Relaxed structures: CrNi7

In CrNi7, every Ni atom was replaced by Co or Au. Each began in the structure of CrNi7, and the atoms and the lattice relaxed within its symmetry.

CrNi7 (P4/mmm), spin-polarized, relaxed in r2SCAN (VASP) (doubtful):
{"group": "P4/mmm", "cell": {"a": 4.972, "c": 3.497}, "sites": [["Cr", "1a", 0, 0, 0], ["Ni", "1c", 0.5, 0.5, 0], ["Ni", "2f", 0, 0.5, 0], ["Ni", "4k", 0.2543, 0.2543, 0.5]]}

CrCo7 (P4/mmm), spin-polarized, relaxed in r2SCAN (VASP) (doubtful):
{"group": "P4/mmm", "cell": {"a": 4.999, "c": 3.581}, "sites": [["Co", "1c", 0.5, 0.5, 0], ["Co", "2f", 0, 0.5, 0], ["Co", "4k", 0.2555, 0.2555, 0.5], ["Cr", "1a", 0, 0, 0]]}

CrAu7 (P4/mmm), spin-polarized, relaxed in r2SCAN (VASP):
{"group": "P4/mmm", "cell": {"a": 5.823, "c": 4.092}, "sites": [["Au", "1c", 0.5, 0.5, 0], ["Au", "2f", 0, 0.5, 0], ["Au", "4k", 0.2455, 0.2455, 0.5], ["Cr", "1a", 0, 0, 0]]}
